Relaxed surfaces of Ni8Cu3Ga4Sn2Ge2 (Pm)

Miller indices refer to the conventional cell with roughly a = 7.7 Å, b = 5.0 Å, c = 7.8 Å, beta = 119.2°. A slab's termination, or an adsorbate's site, needn't be the most stable one. Unless it was free, the lattice is the bulk crystal's, which may come from another functional.

A (10-1) slab (6 Cu, 8 Ga, 4 Ge, 16 Ni and 4 Sn atoms), relaxed in r2SCAN with the first 19 atoms held:
38
Lattice="5.0208 0 0 0 7.8168 0 0 0 26.564" pbc="T T F"
Sn 2.51 1.896 6.073
Ge 2.51 5.773 6.44
Ni 1.254 7.665 6.893
Ni 3.767 7.665 6.893
Ni 1.248 3.9 6.954
Ni 3.773 3.9 6.954
Ga 0 1.841 7.513
Ga 0 5.818 7.832
Ga 2.51 3.995 8.964
Cu 0 3.72 9.125
Sn 2.51 7.693 9.145
Ni 0 0.021 9.186
Ni 1.221 5.744 10.247
Ni 3.8 5.744 10.247
Cu 1.241 1.884 10.35
Cu 3.78 1.884 10.35
Ni 2.51 3.775 11.286
Ga 0 3.956 11.516
Ge 0 7.543 11.494
Sn 2.51 5.97 12.54
Ge 2.51 1.953 12.725
Ni 1.235 0.124 13.497
Ni 3.785 0.124 13.497
Ni 1.272 3.879 13.562
Ni 3.748 3.879 13.562
Ga 0 5.868 14.282
Ga 0 2.02 14.495
Ga 2.51 0.198 15.558
Cu 0 7.768 15.741
Ni 0 4.026 15.777
Sn 2.51 3.881 15.927
Ni 1.216 1.9 16.932
Ni 3.804 1.9 16.932
Cu 1.235 5.922 17.078
Cu 3.786 5.922 17.078
Ni 2.51 0.067 17.856
Ge 0 3.64 18.074
Ga 0 0.112 18.197

A (10-1) slab with H added as an adsorbate (12 Cu, 16 Ga, 8 Ge, 1 H, 32 Ni and 8 Sn atoms), relaxed in r2SCAN with the first 38 atoms held:
77
Lattice="5.0208 7.8168 0 -5.0208 7.8168 0 0 0 26.564" pbc="T T F"
Sn -2.51 9.712 6.073
Sn 2.51 9.712 6.073
Ge -2.51 5.773 6.44
Ge 2.51 5.773 6.44
Ni -3.767 7.665 6.893
Ni -1.254 7.665 6.893
Ni 1.254 7.665 6.893
Ni 3.767 7.665 6.893
Ni -1.248 3.9 6.954
Ni 1.248 3.9 6.954
Ni -1.248 11.717 6.954
Ni 1.248 11.717 6.954
Ga 0 1.841 7.513
Ga 0 9.658 7.513
Ga 0 5.818 7.832
Ga 0 13.634 7.832
Ga -2.51 3.995 8.964
Ga 2.51 3.995 8.964
Cu 0 3.72 9.125
Sn -2.51 7.693 9.145
Sn 2.51 7.693 9.145
Cu 0 11.537 9.125
Ni 0 0.021 9.186
Ni 0 7.837 9.186
Ni -1.221 5.744 10.247
Ni 1.221 5.744 10.247
Ni -1.221 13.561 10.247
Ni 1.221 13.561 10.247
Cu -3.78 9.701 10.35
Cu -1.241 9.701 10.35
Cu 1.241 9.701 10.35
Cu 3.78 9.701 10.35
Ni -2.51 11.592 11.286
Ni 2.51 11.592 11.286
Ga 0 3.956 11.516
Ge 0 7.543 11.494
Ga 0 11.773 11.516
Ge 0 15.36 11.494
Sn -2.51 5.968 12.544
Sn 2.51 5.973 12.544
Ge -2.51 9.776 12.738
Ge 2.51 9.777 12.738
Ni -3.785 7.94 13.495
Ni -1.235 7.94 13.495
Ni 1.233 7.941 13.499
Ni 3.787 7.941 13.499
Ni -1.27 3.886 13.561
Ni 1.27 3.885 13.553
Ni -1.27 11.702 13.553
Ni 1.27 11.703 13.561
Ga 0.003 5.869 14.293
Ga -0.003 13.686 14.293
Ga 0 2.025 14.473
Ga 0 9.841 14.473
Ga -2.51 7.995 15.557
Ga 2.51 8.007 15.553
Cu -4.995 7.788 15.74
Cu -0.026 7.788 15.74
Ni 0.014 4.011 15.779
Ni -0.014 11.827 15.779
Sn -2.51 11.718 15.887
Sn 2.51 11.698 15.899
Ni 1.222 9.713 16.925
Ni 3.799 9.713 16.925
Ni 1.201 1.956 17.029
Cu 1.237 5.924 17.04
Cu 3.783 5.924 17.04
Ni -1.201 9.773 17.029
Cu -3.781 5.909 17.11
Cu -1.24 5.909 17.11
Ni 2.51 7.876 17.848
Ni -2.51 7.873 17.857
Ge -0.154 3.702 18.073
H -2.51 9.553 18.067
Ge 0.154 11.519 18.073
Ga -0.03 0.078 18.18
Ga 0.03 7.894 18.18

A (10-1) slab with H added as an adsorbate (12 Cu, 16 Ga, 8 Ge, 1 H, 32 Ni and 8 Sn atoms), relaxed in r2SCAN with the first 38 atoms held:
77
Lattice="5.0208 7.8168 0 -5.0208 7.8168 0 0 0 26.564" pbc="T T F"
Sn -2.51 9.712 6.073
Sn 2.51 9.712 6.073
Ge -2.51 5.773 6.44
Ge 2.51 5.773 6.44
Ni -3.767 7.665 6.893
Ni -1.254 7.665 6.893
Ni 1.254 7.665 6.893
Ni 3.767 7.665 6.893
Ni -1.248 3.9 6.954
Ni 1.248 3.9 6.954
Ni -1.248 11.717 6.954
Ni 1.248 11.717 6.954
Ga 0 1.841 7.513
Ga 0 9.658 7.513
Ga 0 5.818 7.832
Ga 0 13.634 7.832
Ga -2.51 3.995 8.964
Ga 2.51 3.995 8.964
Cu 0 3.72 9.125
Sn -2.51 7.693 9.145
Sn 2.51 7.693 9.145
Cu 0 11.537 9.125
Ni 0 0.021 9.186
Ni 0 7.837 9.186
Ni -1.221 5.744 10.247
Ni 1.221 5.744 10.247
Ni -1.221 13.561 10.247
Ni 1.221 13.561 10.247
Cu -3.78 9.701 10.35
Cu -1.241 9.701 10.35
Cu 1.241 9.701 10.35
Cu 3.78 9.701 10.35
Ni -2.51 11.592 11.286
Ni 2.51 11.592 11.286
Ga 0 3.956 11.516
Ge 0 7.543 11.494
Ga 0 11.773 11.516
Ge 0 15.36 11.494
Sn -2.51 5.97 12.549
Sn 2.51 5.962 12.551
Ge -2.51 9.78 12.727
Ge 2.51 9.765 12.735
Ni -1.269 3.872 13.549
Ni 1.234 7.934 13.509
Ni 3.787 7.934 13.509
Ni -3.79 7.951 13.483
Ni -1.231 7.951 13.483
Ni 1.269 11.689 13.549
Ni 1.269 3.874 13.57
Ni -1.269 11.69 13.57
Ga -0.004 5.861 14.258
Ga 0.004 13.678 14.258
Ga -0.011 2.02 14.507
Ga 0.011 9.837 14.507
Ga -2.51 8.134 15.516
Ga 2.51 7.981 15.565
Cu -0.046 7.743 15.739
Cu 0.046 15.56 15.739
Ni -0.015 4.041 15.791
Ni 0.015 11.858 15.791
Sn -2.51 11.713 15.93
Sn 2.51 11.678 15.867
Ni -1.221 1.903 16.901
Ni 1.219 1.903 16.945
Ni -1.219 9.719 16.945
Ni 1.221 9.72 16.901
Cu 1.251 5.945 17.05
Cu 3.769 5.945 17.05
Cu -1.19 5.842 17.202
Cu 1.19 13.658 17.202
Ni -2.51 7.831 17.825
Ni 2.51 7.905 17.861
Ge 0.003 3.62 18.081
Ge -0.003 11.436 18.081
Ga -0.034 0.146 18.172
Ga 0.034 7.963 18.172
H -2.51 6.28 18.272

A (10-1) slab with CH3 added as an adsorbate (1 C, 12 Cu, 16 Ga, 8 Ge, 3 H, 32 Ni and 8 Sn atoms), relaxed in r2SCAN with the first 38 atoms held:
80
Lattice="5.0208 7.8168 0 -5.0208 7.8168 0 0 0 26.564" pbc="T T F"
Sn -2.51 9.712 6.073
Sn 2.51 9.712 6.073
Ge -2.51 5.773 6.44
Ge 2.51 5.773 6.44
Ni -3.767 7.665 6.893
Ni -1.254 7.665 6.893
Ni 1.254 7.665 6.893
Ni 3.767 7.665 6.893
Ni -1.248 3.9 6.954
Ni 1.248 3.9 6.954
Ni -1.248 11.717 6.954
Ni 1.248 11.717 6.954
Ga 0 1.841 7.513
Ga 0 9.658 7.513
Ga 0 5.818 7.832
Ga 0 13.634 7.832
Ga -2.51 3.995 8.964
Ga 2.51 3.995 8.964
Cu 0 3.72 9.125
Sn -2.51 7.693 9.145
Sn 2.51 7.693 9.145
Cu 0 11.537 9.125
Ni 0 0.021 9.186
Ni 0 7.837 9.186
Ni -1.221 5.744 10.247
Ni 1.221 5.744 10.247
Ni -1.221 13.561 10.247
Ni 1.221 13.561 10.247
Cu -3.78 9.701 10.35
Cu -1.241 9.701 10.35
Cu 1.241 9.701 10.35
Cu 3.78 9.701 10.35
Ni -2.51 11.592 11.286
Ni 2.51 11.592 11.286
Ga 0 3.956 11.516
Ge 0 7.543 11.494
Ga 0 11.773 11.516
Ge 0 15.36 11.494
Sn -2.501 5.968 12.543
Sn 2.5 5.968 12.543
Ge -2.517 9.785 12.741
Ge 2.517 9.785 12.741
Ni -3.786 7.945 13.486
Ni -1.238 7.947 13.485
Ni 1.238 7.947 13.485
Ni 3.786 7.945 13.485
Ni -1.263 3.885 13.592
Ni 1.263 3.885 13.592
Ni -1.274 11.705 13.551
Ni 1.274 11.705 13.551
Ga 0 13.684 14.25
Ga 0 5.883 14.291
Ga 0 2.027 14.5
Ga 0 9.854 14.458
Ga -2.509 8.007 15.545
Ga 2.509 8.006 15.545
Cu 0.001 7.813 15.715
Cu -0.001 15.564 15.717
Ni 0 4.068 15.847
Ni 0 11.851 15.763
Sn -2.5 11.703 15.925
Sn 2.5 11.703 15.925
Ni -3.788 9.684 16.906
Ni -1.218 9.726 16.932
Ni 1.217 9.727 16.934
Ni 3.787 9.684 16.907
Cu -1.25 5.975 16.973
Cu 1.251 5.974 16.977
Cu -3.788 5.923 17.08
Cu 3.789 5.919 17.087
Ni -2.495 7.886 17.854
Ni 2.496 7.887 17.854
Ge 0.001 3.458 18.031
Ge -0.005 11.467 18.06
Ga 0 0.099 18.179
Ga 0 7.917 18.174
C 0.013 4.076 19.877
H 0.91 4.671 20.041
H -0.869 4.69 20.051
H 0.009 3.207 20.533

A (10-1) slab with CH3 added as an adsorbate (1 C, 12 Cu, 16 Ga, 8 Ge, 3 H, 32 Ni and 8 Sn atoms), relaxed in r2SCAN with the first 38 atoms held:
80
Lattice="5.0208 7.8168 0 -5.0208 7.8168 0 0 0 26.564" pbc="T T F"
Sn -2.51 9.712 6.073
Sn 2.51 9.712 6.073
Ge -2.51 5.773 6.44
Ge 2.51 5.773 6.44
Ni -3.767 7.665 6.893
Ni -1.254 7.665 6.893
Ni 1.254 7.665 6.893
Ni 3.767 7.665 6.893
Ni -1.248 3.9 6.954
Ni 1.248 3.9 6.954
Ni -1.248 11.717 6.954
Ni 1.248 11.717 6.954
Ga 0 1.841 7.513
Ga 0 9.658 7.513
Ga 0 5.818 7.832
Ga 0 13.634 7.832
Ga -2.51 3.995 8.964
Ga 2.51 3.995 8.964
Cu 0 3.72 9.125
Sn -2.51 7.693 9.145
Sn 2.51 7.693 9.145
Cu 0 11.537 9.125
Ni 0 0.021 9.186
Ni 0 7.837 9.186
Ni -1.221 5.744 10.247
Ni 1.221 5.744 10.247
Ni -1.221 13.561 10.247
Ni 1.221 13.561 10.247
Cu -3.78 9.701 10.35
Cu -1.241 9.701 10.35
Cu 1.241 9.701 10.35
Cu 3.78 9.701 10.35
Ni -2.51 11.592 11.286
Ni 2.51 11.592 11.286
Ga 0 3.956 11.516
Ge 0 7.543 11.494
Ga 0 11.773 11.516
Ge 0 15.36 11.494
Sn -2.507 5.966 12.546
Sn 2.506 5.974 12.543
Ge -2.51 9.773 12.746
Ge 2.498 9.773 12.727
Ni -3.782 7.931 13.513
Ni -1.238 7.932 13.52
Ni 1.223 7.939 13.513
Ni 3.783 7.951 13.472
Ni -1.272 3.872 13.556
Ni 1.272 3.889 13.554
Ni -1.274 11.701 13.556
Ni 1.269 11.69 13.554
Ga -0.001 5.874 14.291
Ga 0.004 13.683 14.264
Ga 0.015 2.017 14.473
Ga -0.015 9.835 14.488
Ga 2.517 8.092 15.534
Ga -2.515 7.947 15.6
Cu 4.978 7.763 15.727
Ni -0.001 4.01 15.76
Cu 0.025 7.775 15.794
Ni 0.002 11.843 15.765
Sn -2.513 11.718 15.911
Sn 2.504 11.682 15.909
Ni -1.195 1.93 16.945
Cu -1.254 5.947 16.906
Ni -3.79 9.693 16.896
Ni -1.222 9.727 16.86
Cu -3.786 5.947 16.996
Ni 1.22 9.735 16.964
Cu 1.229 5.899 17.125
Cu -1.222 13.697 17.147
Ni 2.539 7.874 17.816
Ni -2.491 7.902 17.935
Ge 0.082 3.657 18.053
Ge -0.052 11.446 18.057
Ga 0.003 0.12 18.172
Ga 0.082 7.955 18.233
H -2.286 7.594 19.712
C -1.17 7.725 19.804
H -0.853 6.817 20.315
H -1.043 8.595 20.446

A (001) slab (6 Cu, 8 Ga, 4 Ge, 16 Ni and 4 Sn atoms), relaxed in r2SCAN with the first 17 atoms held:
38
Lattice="5.0208 0 0 0 7.6648 0 0 0 27.7959" pbc="T T F"
Ge 2.51 5.982 11.325
Ga 2.51 1.644 11.393
Cu 0 1.95 11.542
Ni 1.233 7.574 12.523
Ni 3.788 7.574 12.523
Cu 1.241 3.946 12.557
Cu 3.78 3.946 12.557
Ga 0 1.617 13.931
Ge 0 6.008 13.865
Sn 2.51 0.04 14.711
Ni 0 3.871 14.77
Sn 2.51 3.892 14.909
Ni 1.252 1.946 16.033
Ni 3.769 1.946 16.033
Ni 1.221 5.816 16.045
Ni 3.8 5.816 16.045
Ga 0 0.139 16.971
Ga 0 5.223 7.303
Sn 2.51 3.74 7.811
Sn 2.51 0.079 7.953
Ni 0 7.58 8.113
Ni 1.226 1.867 9.277
Ni 3.795 1.867 9.277
Ni 1.287 5.743 9.271
Ni 3.733 5.743 9.271
Ga 0 3.867 10.067
Ni 2.51 3.814 10.416
Ga 0 7.461 10.425
Ga 0 3.772 17.114
Ni 2.51 0.047 17.193
Ge 2.51 2.128 18.206
Ga 2.51 5.65 18.353
Cu 0 5.819 18.467
Ni 1.237 3.793 19.14
Ni 3.784 3.793 19.14
Cu 1.237 0.134 19.285
Cu 3.784 0.134 19.285
Ge 0 2.072 20.005
